Relaxed structures from a DFT study of these cases, among others:
- the (310) surface of CoSi2 (Fm-3m)
- the (221) surface of CoSi2 (Fm-3m)
- the (331) surface of CoSi2 (Fm-3m)
- the (211) surface of CoSi2 (Fm-3m)
- the (311) surface of CoSi2 (Fm-3m)
- the (111) surface of CoSi2 (Fm-3m)
- the (100) surface of CoSi2 (Fm-3m)
- the (210) surface of CoSi2 (Fm-3m)

They can include metastable forms and reference structures, such as a clean host or a free molecule. Learned potentials proposed many of the starting structures, and made any amorphous part.

A slab (5 Co and 10 Si atoms), relaxed in rev-vdW-DF2 with the first 3 atoms held:
15
Lattice="3.7825 0 0 -1.8912 3.2757 0 0 0 27" pbc="T T F"
Si 1.891 1.092 12.177
Co 0 0 12.949
Si 0 2.184 13.721
Si 0.001 0 6.072
Co 0.001 2.185 6.76
Si 1.891 1.092 7.547
Si 0 2.184 9.061
Co 1.891 1.092 9.866
Si 3.782 0 10.628
Si 3.781 0 15.27
Co -0.002 2.184 16.032
Si 1.889 1.092 16.836
Si -0.003 2.185 18.351
Co 1.888 1.094 19.137
Si 3.779 0.001 19.825

A slab (5 Co and 8 Si atoms), relaxed in rev-vdW-DF2 with the first 3 atoms held:
13
Lattice="3.7825 0 0 -1.8912 3.2757 0 0 0 26" pbc="T T F"
Si 1.891 1.092 11.405
Co 0 0 12.177
Si 0 2.184 12.949
Co -0.002 2.183 6.084
Si 1.89 1.091 6.729
Si -0.002 2.183 8.292
Co 1.889 1.091 9.084
Si 1.89 3.275 9.858
Si 1.891 3.275 14.495
Co -0.001 2.183 15.269
Si 1.891 1.092 16.062
Si -0.001 2.183 17.625
Co 1.89 1.092 18.27

A slab (4 Co and 10 Si atoms), relaxed in rev-vdW-DF2 with the first 2 atoms held:
14
Lattice="3.7825 0 0 -1.8912 3.2757 0 0 0 27" pbc="T T F"
Si 0 0 12.177
Si 1.891 1.092 13.721
Si 0 2.184 5.969
Si 0 0 7.399
Co 0 2.184 8.295
Si 1.891 1.092 9.11
Si 0 2.184 10.612
Co 1.891 1.092 11.421
Co 0 0 14.477
Si 0 2.184 15.286
Si 0 0 16.788
Co 0 2.184 17.603
Si 1.891 1.092 18.499
Si 0 2.184 19.929

A slab (6 Co and 10 Si atoms), relaxed in rev-vdW-DF2 with the first 4 atoms held:
16
Lattice="3.7825 0 0 0 3.7825 0 0 0 27" pbc="T T F"
Co 1.891 1.891 11.349
Si 1.891 0 12.687
Si 0 1.891 12.687
Co 0 0 14.024
Co 1.894 1.888 6.112
Si 0.002 1.89 7.338
Si 1.893 3.78 7.338
Co 0.002 3.781 8.708
Si 1.892 0 10.024
Si 0 1.89 10.024
Si 1.891 0.003 15.349
Si 3.78 1.892 15.349
Co 1.889 1.894 16.665
Si 1.888 0.002 18.035
Si 3.781 1.895 18.036
Co 3.779 0.004 19.262

A slab (5 Co and 12 Si atoms), relaxed in rev-vdW-DF2 with the first 5 atoms held:
17
Lattice="3.7825 0 0 0 3.7825 0 0 0 27" pbc="T T F"
Si 1.891 0 11.349
Si 0 1.891 11.349
Co 1.891 1.891 12.687
Si 1.891 0 14.024
Si 0 1.891 14.024
Si 1.895 0.001 5.997
Si 0.002 1.894 5.997
Co 1.894 1.893 7.331
Si 1.892 0.001 8.658
Si 0.002 1.891 8.658
Co 0 0 9.992
Co 0 0 15.381
Si 1.891 0.001 16.714
Si 0 1.891 16.714
Co 1.891 1.892 18.041
Si 1.892 0.001 19.374
Si 0 1.893 19.375

A slab (8 Co and 16 Si atoms), relaxed in rev-vdW-DF2 with the first 6 atoms held:
24
Lattice="3.7825 0 0 0 5.3492 0 0 0 27" pbc="T T F"
Co 0 0 11.674
Si 1.891 1.337 11.674
Si 1.891 4.012 11.674
Si 0 1.337 13.565
Co 1.891 2.675 13.565
Si 0 4.012 13.565
Si 3.78 1.325 6.037
Co 1.889 2.673 5.984
Si 3.78 4.023 6.038
Si 1.889 1.349 7.87
Si 1.889 3.999 7.869
Co 3.78 5.348 7.918
Si 3.781 1.342 9.794
Co 1.89 2.675 9.776
Si 3.781 4.007 9.794
Si 1.89 1.332 15.445
Si 1.89 4.017 15.445
Co 3.781 0 15.464
Co 1.888 2.674 17.32
Si 3.78 1.325 17.371
Si 3.78 4.025 17.37
Si 1.888 1.35 19.203
Si 1.888 3.998 19.204
Co 3.779 5.349 19.256

A slab (8 Co and 16 Si atoms), relaxed in rev-vdW-DF2 with the first 6 atoms held:
24
Lattice="3.7825 0 0 -1.8912 6.2725 0 0 0 26" pbc="T T F"
Si 1.891 0.57 10.839
Co 1.891 2.851 11.242
Si 1.891 5.132 11.645
Si 0 3.421 12.451
Co 0 5.702 12.855
Si 1.891 1.711 13.258
Si -0.001 4.645 6.099
Co 1.891 0.643 6.43
Si 1.89 2.951 6.72
Si -0.001 1.157 7.588
Co -0.001 3.459 8.048
Si 0 5.758 8.398
Si 1.89 3.98 9.228
Co 1.891 6.268 9.618
Si 0 2.278 10.022
Si 0 0.003 14.074
Co 0 2.285 14.479
Si 0 4.574 14.869
Si 1.891 2.796 15.699
Co 1.892 5.095 16.047
Si 0 1.124 16.509
Si 0.001 5.604 17.377
Co 1.891 1.639 17.667
Si 1.892 3.91 17.997

A slab (9 Co and 16 Si atoms), relaxed in rev-vdW-DF2 with the first 5 atoms held:
25
Lattice="3.7825 0 0 -1.8912 6.2725 0 0 0 26" pbc="T T F"
Si 0 2.281 11.242
Si 1.891 0.57 12.048
Co 1.891 2.851 12.451
Si 1.891 5.132 12.855
Si 0 3.421 13.661
Co 1.891 3.955 6.115
Si 1.891 6.154 6.551
Si 0 4.534 7.209
Co 1.891 0.583 7.563
Si 1.891 2.82 8.034
Si 0 1.168 8.82
Co 0 3.439 9.257
Si 0 5.728 9.587
Si 1.891 3.997 10.436
Co 1.891 6.269 10.809
Co 0 5.706 14.094
Si 1.892 1.705 14.466
Si 1.891 6.247 15.316
Co 0.001 2.263 15.645
Si -0.001 4.534 16.083
Si 1.891 2.882 16.869
Co 1.89 5.118 17.339
Si 0 1.168 17.693
Si -0.001 5.819 18.353
Co 1.891 1.745 18.787

A slab (7 Co and 16 Si atoms), relaxed in rev-vdW-DF2 with the first 5 atoms held:
23
Lattice="3.7825 0 0 -1.8912 6.2725 0 0 0 26" pbc="T T F"
Si 0 2.281 10.839
Si 1.891 0.57 11.645
Co 1.891 2.851 12.048
Si 1.891 5.132 12.451
Si 0 3.421 13.258
Si 1.891 6.265 6.149
Si -0.001 4.587 6.87
Co 1.891 0.596 7.184
Si 1.89 2.858 7.531
Si 0 1.154 8.449
Co -0.001 3.424 8.826
Si 0 5.72 9.215
Si 1.891 3.985 10.024
Co 1.891 6.261 10.424
Co 0 5.714 13.673
Si 1.893 1.717 14.072
Si 1.891 6.255 14.882
Co 0.002 2.279 15.271
Si 0 4.548 15.648
Si 1.893 2.845 16.566
Co 1.891 5.107 16.913
Si 0.002 1.115 17.227
Si 0 5.709 17.947

A slab (11 Co and 22 Si atoms), relaxed in rev-vdW-DF2 with the first 7 atoms held:
33
Lattice="3.7825 0 0 -1.8912 8.2437 0 0 0 26" pbc="T T F"
Co 0 7.81 11.216
Si 0 0.868 11.522
Si 0 3.471 12.136
Co 1.891 4.773 12.443
Si 0 6.074 12.75
Si 1.891 0.434 13.363
Co 0 1.736 13.67
Si 1.891 2.173 6.124
Co 0 3.511 6.318
Si 1.891 4.785 6.676
Si 1.891 7.382 7.243
Co 1.891 0.394 7.512
Si 0 1.744 7.814
Si 0 4.336 8.448
Co 1.891 5.627 8.811
Si 0 6.932 9.077
Si 1.891 1.281 9.651
Co 0 2.59 9.974
Si 1.892 3.877 10.306
Si 1.891 6.521 10.932
Si 1.891 3.025 13.955
Si 1.891 5.668 14.579
Co 0 6.955 14.911
Si 0 0.02 15.235
Si -0.001 2.614 15.808
Co 1.891 3.918 16.077
Si 0 5.21 16.437
Si 0 7.801 17.071
Co 0 0.908 17.373
Si 1.892 2.162 17.641
Si 1.891 4.763 18.209
Co 0 6.035 18.569
Si 1.892 7.374 18.764

A slab (11 Co and 20 Si atoms), relaxed in rev-vdW-DF2 with the first 7 atoms held:
31
Lattice="3.7825 0 0 -1.8912 8.2437 0 0 0 26" pbc="T T F"
Co 0 7.81 10.909
Si 0 0.868 11.216
Si 0 3.471 11.829
Co 1.891 4.773 12.136
Si 0 6.074 12.443
Si 1.891 0.434 13.056
Co 0 1.736 13.363
Co -0.008 3.409 6.115
Si 1.883 4.564 6.399
Si 1.886 7.39 6.951
Co 1.887 0.453 7.192
Si -0.004 1.743 7.592
Si -0.005 4.335 8.176
Co 1.887 5.653 8.431
Si -0.004 6.979 8.732
Si 1.89 1.304 9.351
Co -0.001 2.607 9.703
Si 1.89 3.917 9.998
Si 1.891 6.508 10.605
Si 1.891 3.038 13.668
Si 1.891 5.627 14.274
Co 0 6.938 14.569
Si 1.892 8.24 14.92
Si 0 2.567 15.54
Co 1.891 3.892 15.843
Si 0 5.21 16.097
Si 0 7.801 16.68
Co 0 0.848 17.078
Si 1.891 2.154 17.322
Si 1.89 4.981 17.875
Co -0.002 6.135 18.158

A slab (10 Co and 22 Si atoms), relaxed in rev-vdW-DF2 with the first 6 atoms held:
32
Lattice="3.7825 0 0 -1.8912 8.2437 0 0 0 26" pbc="T T F"
Si 1.891 6.508 11.522
Co 0 7.81 11.829
Si 0 0.868 12.136
Si 0 3.471 12.75
Co 1.891 4.773 13.056
Si 0 6.074 13.363
Si -0.001 7.834 5.975
Si 1.891 2.078 6.628
Co -0.001 3.407 6.917
Si 1.89 4.724 7.253
Si 1.891 7.305 7.658
Co 1.891 0.35 8.185
Si -0.001 1.695 8.459
Si 0 4.316 9.022
Co 1.891 5.647 9.349
Si 0 6.918 9.73
Si 1.891 1.293 10.291
Co 0 2.619 10.592
Si 1.891 3.908 10.894
Si 1.891 0.431 13.992
Co 0 1.72 14.293
Si 1.891 3.046 14.594
Si 1.891 5.665 15.155
Co 0 6.936 15.537
Si 0 0.022 15.864
Si 0 2.644 16.426
Co 1.892 3.988 16.7
Si 0.001 5.278 17.228
Si 0.001 7.859 17.633
Co 0.001 0.932 17.968
Si 1.892 2.261 18.258
Si 1.892 4.749 18.91

A slab (12 Co and 22 Si atoms), relaxed in rev-vdW-DF2 with the first 8 atoms held:
34
Lattice="5.3492 0 0 -2.6746 5.9806 0 0 0 27" pbc="T T F"
Si 1.337 1.794 11.383
Si 4.012 1.794 11.383
Co 0 3.588 11.981
Si -1.337 5.383 12.579
Si 1.337 5.383 12.579
Co 2.675 1.196 13.177
Si -1.337 2.99 13.775
Si 1.337 2.99 13.775
Co 2.674 3.676 6.1
Si -1.346 5.399 6.675
Si 1.345 5.399 6.674
Co 0 1.227 7.149
Si 1.344 3 7.783
Si 4.004 3 7.783
Co 0 4.81 8.452
Si 1.31 0.633 8.962
Si 4.039 0.633 8.961
Co 2.674 2.377 9.595
Si -1.348 4.175 10.196
Si 1.348 4.175 10.196
Co 0 0 10.757
Co 2.675 4.785 14.4
Si 1.327 0.61 14.961
Si 4.023 0.61 14.961
Co 0 2.408 15.563
Si -1.365 4.152 16.197
Si 1.365 4.152 16.196
Co 0 5.955 16.704
Si 1.33 1.785 17.375
Si 4.019 1.784 17.374
Co 2.675 3.558 18.009
Si -1.344 5.366 18.484
Si 1.345 5.366 18.484
Co 0 1.108 19.057

A slab (11 Co and 24 Si atoms), relaxed in rev-vdW-DF2 with the first 7 atoms held:
35
Lattice="5.3492 0 0 -2.6746 5.9806 0 0 0 27" pbc="T T F"
Co 0 0 11.383
Si 1.337 1.794 11.981
Si 4.012 1.794 11.981
Co 0 3.588 12.579
Si -1.337 5.383 13.177
Si 1.337 5.383 13.177
Co 2.675 1.196 13.775
Si 1.29 1.84 6.091
Si 4.059 1.839 6.092
Co 2.674 3.581 6.585
Si -1.308 5.405 7.104
Si 1.307 5.406 7.103
Co 0 1.192 7.883
Si 1.354 3.009 8.385
Si 3.996 3.01 8.385
Co 0 4.789 8.965
Si 1.353 0.588 9.603
Si 3.996 0.588 9.602
Co 2.674 2.403 10.179
Si -1.329 4.194 10.779
Si 1.329 4.195 10.78
Si -1.329 2.982 14.377
Si 1.329 2.983 14.379
Co 2.675 4.774 14.978
Si 1.321 0.608 15.555
Si 4.028 0.609 15.556
Co 0 2.388 16.193
Si -1.353 4.168 16.773
Si 1.353 4.167 16.772
Co 2.674 0.004 17.274
Si 1.308 1.772 18.053
Si 4.041 1.772 18.054
Co 2.675 3.596 18.572
Si -1.29 5.337 19.066
Si 1.29 5.338 19.065

A slab (12 Co and 24 Si atoms), relaxed in rev-vdW-DF2 with the first 6 atoms held:
36
Lattice="3.7825 0 0 0 9.2652 0 0 0 26" pbc="T T F"
Si 0 0.772 11.46
Co 0 3.088 11.46
Si 0 5.405 11.46
Si 1.891 3.86 12.552
Co 1.891 6.177 12.552
Si 1.891 8.493 12.552
Si 1.89 3.903 6.059
Co 1.89 6.179 6.053
Si 1.891 8.472 6.175
Si 3.781 2.348 6.984
Co 0 0.055 7.084
Si 3.782 6.938 7.079
Si 1.891 0.8 8.212
Co 1.89 3.095 8.198
Si 1.891 5.408 8.18
Si 0 8.487 9.244
Si 3.782 3.844 9.281
Co 0 6.173 9.273
Si 1.891 2.315 10.379
Si 1.891 6.952 10.361
Co 1.891 9.251 10.359
Si 0 2.313 13.65
Si 0 6.95 13.632
Co 0 0.014 13.652
Co 1.891 3.092 14.738
Si 1.89 5.421 14.73
Si 1.891 0.778 14.767
Si 0 3.857 15.831
Co 3.781 6.17 15.812
Si 0 8.464 15.8
Si 1.89 2.328 16.931
Co 1.891 9.21 16.926
Si 1.89 6.916 17.027
Si 3.782 0.793 17.834
Co 3.781 3.086 17.957
Si 3.78 5.363 17.952

A slab (15 Co and 28 Si atoms), relaxed in rev-vdW-DF2 with the first 11 atoms held:
43
Lattice="3.7825 0 0 0 11.3475 0 0 0 26" pbc="T T F"
Si 1.891 2.522 10.903
Si 0 8.195 10.903
Co 0 3.783 11.349
Si 1.891 5.043 11.795
Si 0 10.717 11.795
Co 1.891 0.63 12.241
Si 0 1.891 12.687
Si 1.891 7.565 12.687
Co 0 8.826 13.132
Si 0 4.413 13.578
Si 1.891 10.087 13.578
Co 3.782 11.253 6.098
Si 1.891 1.025 6.511
Si 0 6.952 6.55
Co 1.891 8.274 6.873
Si 1.891 3.83 7.398
Si 0.001 9.461 7.404
Co 0 5.055 7.766
Si 0 0.621 8.244
Si 1.892 6.361 8.202
Co 1.891 1.883 8.64
Si 0 3.162 9.116
Si 1.892 8.843 9.115
Co 0 10.096 9.589
Si 1.892 0.012 10.032
Si 0 5.673 9.999
Co 1.891 6.945 10.442
Co 1.891 5.663 14.04
Si 1.891 1.249 14.45
Si 0 6.935 14.483
Co 0 2.512 14.893
Si 1.891 3.765 15.367
Si 0.001 9.446 15.366
Co 1.892 10.725 15.841
Si 0.001 0.639 16.237
Si 1.891 6.248 16.28
Co 0 7.553 16.716
Si 0 3.147 17.078
Si 1.892 8.779 17.085
Co 1.891 4.334 17.609
Si 0 5.655 17.932
Si 1.892 0.232 17.971
Co 0 1.353 18.383

A slab (14 Co and 30 Si atoms), relaxed in rev-vdW-DF2 with the first 10 atoms held:
44
Lattice="3.7825 0 0 0 11.3475 0 0 0 26" pbc="T T F"
Co 1.891 6.935 10.903
Si 1.891 2.522 11.349
Si 0 8.195 11.349
Co 0 3.783 11.795
Si 1.891 5.043 12.241
Si 0 10.717 12.241
Co 1.891 0.63 12.687
Si 0 1.891 13.132
Si 1.891 7.565 13.132
Co 0 8.826 13.578
Si 3.782 4.48 5.966
Si 1.891 10.058 6.141
Co 0 0.016 6.446
Si 1.891 1.261 6.914
Si 0 6.911 6.925
Co 1.891 8.145 7.357
Si 1.891 3.74 7.604
Si 0 9.456 7.762
Co 0 4.954 8.229
Si 0 0.634 8.643
Si 1.891 6.246 8.691
Co 1.891 1.911 9.112
Si 0 3.139 9.61
Si 1.891 8.82 9.563
Co 0 10.095 9.996
Si 1.891 0.004 10.444
Si 0 5.665 10.443
Si 0 4.409 14.037
Si 1.891 10.095 14.038
Co 1.891 5.665 14.486
Si 1.891 1.274 14.872
Si 0 6.94 14.919
Co 0 2.502 15.369
Si 1.891 3.779 15.838
Si 0 9.515 15.791
Co 1.891 10.807 16.252
Si 1.891 6.304 16.72
Si 0 0.673 16.878
Co 0 7.616 17.125
Si 0 3.152 17.567
Si 1.891 8.849 17.556
Co 1.891 4.397 18.036
Si 0 5.703 18.341
Si 1.892 11.28 18.516

A slab (16 Co and 32 Si atoms), relaxed in rev-vdW-DF2 with the first 12 atoms held:
48
Lattice="5.3492 0 0 0 8.4579 0 0 0 26" pbc="T T F"
Co 2.675 0.846 11.075
Si 1.337 5.075 11.075
Si 4.012 5.075 11.075
Si 1.337 2.537 11.921
Si 4.012 2.537 11.921
Co 0 6.766 11.921
Si 1.337 0 12.766
Si 4.012 0 12.766
Co 2.675 4.229 12.766
Co 0 1.692 13.612
Si 1.337 5.92 13.612
Si 4.012 5.92 13.612
Si 1.427 3.322 6.071
Si 3.922 3.323 6.072
Co 2.675 7.721 6.092
Co 0 4.991 6.734
Si 1.344 0.933 6.849
Si 4.006 0.934 6.849
Si 1.335 6.718 7.612
Si 4.015 6.718 7.612
Co 2.675 2.575 7.912
Si 1.294 4.276 8.499
Si 4.055 4.276 8.499
Co 0 8.429 8.488
Si 1.294 1.644 9.42
Si 4.056 1.644 9.42
Co 2.675 5.911 9.375
Co 0 3.392 10.21
Si 1.331 7.597 10.205
Si 4.018 7.597 10.205
Si 1.343 3.398 14.481
Si 4.006 3.398 14.481
Co 2.675 7.603 14.477
Si 1.381 0.894 15.267
Si 3.968 0.894 15.267
Co 0 5.084 15.312
Co 2.675 2.567 16.199
Si 1.38 6.719 16.188
Si 3.969 6.719 16.188
Co 0 8.421 16.774
Si 1.34 4.277 17.075
Si 4.009 4.277 17.075
Si 1.331 1.604 17.838
Si 4.018 1.604 17.838
Co 2.674 6.005 17.953
Co 0 3.274 18.594
Si 1.247 7.673 18.615
Si 4.102 7.673 18.615
